Relaxed surfaces of Na3Ge3Si2TaO14 (P321)

Miller indices refer to the conventional cell with roughly a = 8.2 Å, c = 4.9 Å. A slab's termination, or an adsorbate's site, needn't be the most stable one. Unless it was free, the lattice is the bulk crystal's, which may come from another functional.

A (10-11) slab (9 Ge, 9 Na, 42 O, 6 Si and 3 Ta atoms), relaxed in r2SCAN with the first 28 atoms held:
69
Lattice="8.2408 0 0 -4.1204 8.6454 0 0 0 26.913" pbc="T T F"
Na 2.363 6.133 11.252
O 4.084 8.003 11.407
Ge 5.987 1.377 11.548
O 0.847 8.6 11.478
O 4.967 2.799 11.619
O -0.037 3.396 11.69
Na -1.757 5.267 11.845
O -1.501 7.665 12.118
Ge -2.994 8.411 12.65
Si 0 7.97 12.761
O 0.654 6.454 12.946
O 1.393 1.458 13.015
O 6.885 1.405 13.051
O 4.12 5.303 13.075
Ta 0 2.754 13.562
Na 3.514 2.754 13.562
O 4.12 0.205 14.049
O -1.356 4.103 14.074
O 1.393 4.051 14.109
O -3.466 7.7 14.179
Si 4.12 6.184 14.364
Ge 1.127 5.742 14.475
O 2.619 6.489 15.007
Na 6.484 0.242 15.28
O -0.037 2.112 15.435
O 4.967 2.709 15.506
Ge 5.987 4.131 15.576
O 4.967 5.553 15.647
O 1.231 5.912 7.567
O 0.474 8.622 7.578
O 7.376 0.011 7.669
Na 5.743 1.967 7.662
O -1.436 4.992 7.653
Ge 1.743 7.608 7.949
Si 0.076 5.143 8.385
O 0.589 3.69 8.852
O -2.773 7.452 8.875
O 4.16 2.54 9.048
Ge -2.233 5.837 9.011
Na 3.277 0.441 9.242
O 2.514 7.271 9.52
Ta 3.975 8.61 9.48
O -0.561 5.938 9.723
O 1.279 1.32 9.941
O 6.869 1.417 10.051
O 4.938 4.937 10.064
Si 4.169 3.457 10.298
Ge 1.096 2.998 10.379
O 2.622 3.782 10.854
O -0.025 6.09 15.722
Na -1.471 7.932 15.819
O 2.643 1.641 16.411
Ge 1.109 2.448 16.737
Si 4.204 2.068 16.848
O 5.011 0.607 16.957
O 1.447 4.081 17.131
O -1.399 4.215 17.082
Na 3.674 5.312 17.633
O 4.454 7.699 17.614
Ta 0.065 5.369 17.809
O 1.815 6.472 17.96
O 4.316 3.006 18.093
O 0.259 1.729 18.168
Ge 1.052 8.005 18.192
Si 7.927 0.246 18.316
O -0.533 7.301 18.355
O 6.514 0.269 19.103
Na 6.346 3.109 19.089
O -0.25 4.644 19.388

A (10-12) slab (15 Ge, 15 Na, 70 O, 10 Si and 5 Ta atoms), relaxed in r2SCAN with the first 39 atoms held:
115
Lattice="8.2408 0 0 0 15.0845 0 0 0 26.1037" pbc="T T F"
O 4.775 12.061 11.137
O 4.967 2.141 11.191
O 8.204 2.697 11.419
Si 4.12 13.572 11.363
Ge 1.127 14.027 11.375
O 5.513 9.435 11.617
O 2.765 9.495 11.596
Na 2.363 5.452 11.728
Na 6.484 4.458 12.067
O 6.885 0.415 12.199
O 1.393 0.475 12.178
O 4.084 7.213 12.376
Ge 5.247 10.967 12.421
Si 0 11.423 12.432
O 0.847 7.769 12.604
O 0.654 12.933 12.658
O 4.12 14.077 12.84
O 6.739 6.697 12.971
Ta 0 1.579 13.052
Na 3.514 1.579 13.052
Ge 1.867 9.121 13.052
O 6.739 11.545 13.133
O 4.12 4.165 13.263
O 0.654 5.308 13.445
O 0.847 10.473 13.499
Si 0 6.819 13.672
Ge 5.247 7.274 13.683
O 4.084 11.029 13.727
O 1.393 2.682 13.925
O 6.885 2.742 13.905
Na 6.484 13.783 14.036
Na 2.363 12.79 14.376
O 2.765 8.746 14.508
O 5.513 8.807 14.487
O 8.204 0.46 14.685
Ge 1.127 4.214 14.729
Si 4.12 4.67 14.74
O 4.967 1.016 14.913
O 4.775 6.18 14.967
O 7.349 14.924 7.092
Na 2.946 1.261 7.413
O 1.885 14.368 7.591
Na 6.447 2.631 7.816
O 3.412 6.491 7.942
O 0.626 6.266 8.04
O 4.973 12.037 7.988
Na 5.516 14.143 8.048
O 6.328 5.354 8.111
Na 2.682 12.404 8.293
O 0.818 11.421 8.449
Ta 0.342 14.896 8.397
O 4.327 2.447 8.581
O 0.09 3.784 8.733
Ge 1.881 7.233 8.743
Ge 5.373 10.684 8.846
O 1.322 1.431 8.913
Si 7.805 5.341 8.929
Ge 4.831 5.901 8.911
O 6.881 9.879 9.047
O 0.971 8.768 9.119
O 4.086 9.607 9.229
Si 0.26 10.282 9.313
O 7.024 1.14 9.386
O 5.379 7.269 9.84
Ge 0.884 2.756 9.937
Si 4.086 3.036 10.027
O 4.586 4.626 10.117
O 0.009 13.885 10.058
O 2.628 7.103 10.303
O 4.976 14.508 10.292
O 7.826 5.728 10.448
O 2.503 3.235 10.522
Ge 6.023 0.789 10.722
O 2.627 13.437 10.676
Na 7.411 7.897 10.804
Ta 4.07 8.363 10.771
O 0.086 10.705 10.983
O 0.086 7.536 15.121
Ta 4.07 9.879 15.332
Na 7.411 10.345 15.299
Ge 6.023 2.368 15.382
O 2.627 4.805 15.428
O 2.503 15.006 15.582
O 7.826 12.514 15.655
O 4.976 3.733 15.812
O 2.628 11.139 15.801
O 0.009 4.357 16.045
O 4.586 13.616 15.987
Si 4.086 0.121 16.076
Ge 0.884 0.401 16.166
O 5.379 10.973 16.264
O 7.024 2.017 16.718
Si 0.26 7.959 16.791
O 4.086 8.635 16.875
O 0.971 9.474 16.984
O 6.881 8.362 17.057
O 1.322 1.726 17.191
Ge 4.831 12.341 17.193
Si 7.805 12.901 17.175
Ge 5.373 7.557 17.258
Ge 1.881 11.008 17.36
O 0.09 14.458 17.371
O 4.327 0.71 17.522
Ta 0.342 3.346 17.707
O 0.818 6.82 17.655
Na 2.682 5.837 17.811
O 6.328 12.887 17.993
Na 5.516 4.099 18.055
O 4.973 6.204 18.115
O 0.626 11.975 18.064
O 3.412 11.75 18.161
Na 6.447 0.526 18.288
O 1.885 3.873 18.513
Na 2.946 1.896 18.691
O 7.349 3.318 19.011

A (01-11) slab (9 Ge, 9 Na, 42 O, 6 Si and 3 Ta atoms), relaxed in r2SCAN with the first 25 atoms held:
69
Lattice="8.2408 0 0 4.1204 8.6454 0 0 0 27.0202" pbc="T T F"
O 5.476 5.878 11.514
O 10.969 5.93 11.478
Na 5.878 3.379 11.789
O 4.12 1.379 11.901
Ge 6.374 7.268 12.085
O 8.241 4.513 12.27
Na 1.757 2.512 12.382
O 1.356 0.013 12.657
O 10.969 8.606 12.693
Ge 2.994 5.657 13.187
O 3.466 3.974 13.295
O 7.394 6.818 13.436
Si 8.241 5.394 13.558
O 4.157 6.668 14.018
Ta 0 0 14.099
Na 4.726 0 14.099
O 5.622 2.763 14.123
O 9.742 5.882 14.076
O 8.277 1.978 14.181
Si 4.12 3.252 14.641
O 3.273 1.828 14.763
O 7.586 4.671 14.904
Ge 7.114 2.988 15.012
O 6.848 0.039 15.506
O 5.476 8.632 15.542
O 2.938 3.051 7.254
O 8.21 6.379 7.766
Na 9.905 7.911 7.849
Na 1.458 0.029 8.299
Ge 6.997 5.438 8.347
O 7.998 1.48 8.363
O 5.444 6.114 8.505
O 10.878 6.15 8.848
Ge 2.982 2.894 8.894
O 3.32 1.15 9.332
O 7.243 3.994 9.268
Si 8.164 2.583 9.448
O 9.667 3.128 9.856
O 4.071 3.922 9.919
Ta 4.024 5.86 9.9
O 5.618 0.056 10.076
Na 9.129 5.496 10.278
O 4.265 7.91 10.283
Si 4.107 0.507 10.599
O 7.522 7.65 10.828
Ge 7.144 0.273 10.909
O 7.566 1.99 10.925
Na 6.075 6.444 15.254
O 4.07 4.238 15.918
Ge 2.255 1.348 16.152
Na 9.727 5.009 16.284
O 6.674 2.687 16.699
O 8.104 6.879 16.684
O 1.399 2.672 16.85
Ge 11.269 8.137 17.147
O 3.267 6.395 17.158
O 3.406 0.828 17.411
Si 4.204 5.035 17.403
O 5.741 5.635 17.362
Si 8.27 8.098 17.792
O 8.284 0.555 17.927
Ge 7.323 5.842 18.004
Ta 7.946 2.496 18.078
O 9.807 8.445 18.104
O 8.334 4.484 18.193
O 3.82 4.146 18.599
O 7.543 7.271 19.037
Na 4.743 2.335 19.273
O 6.972 2.474 19.546
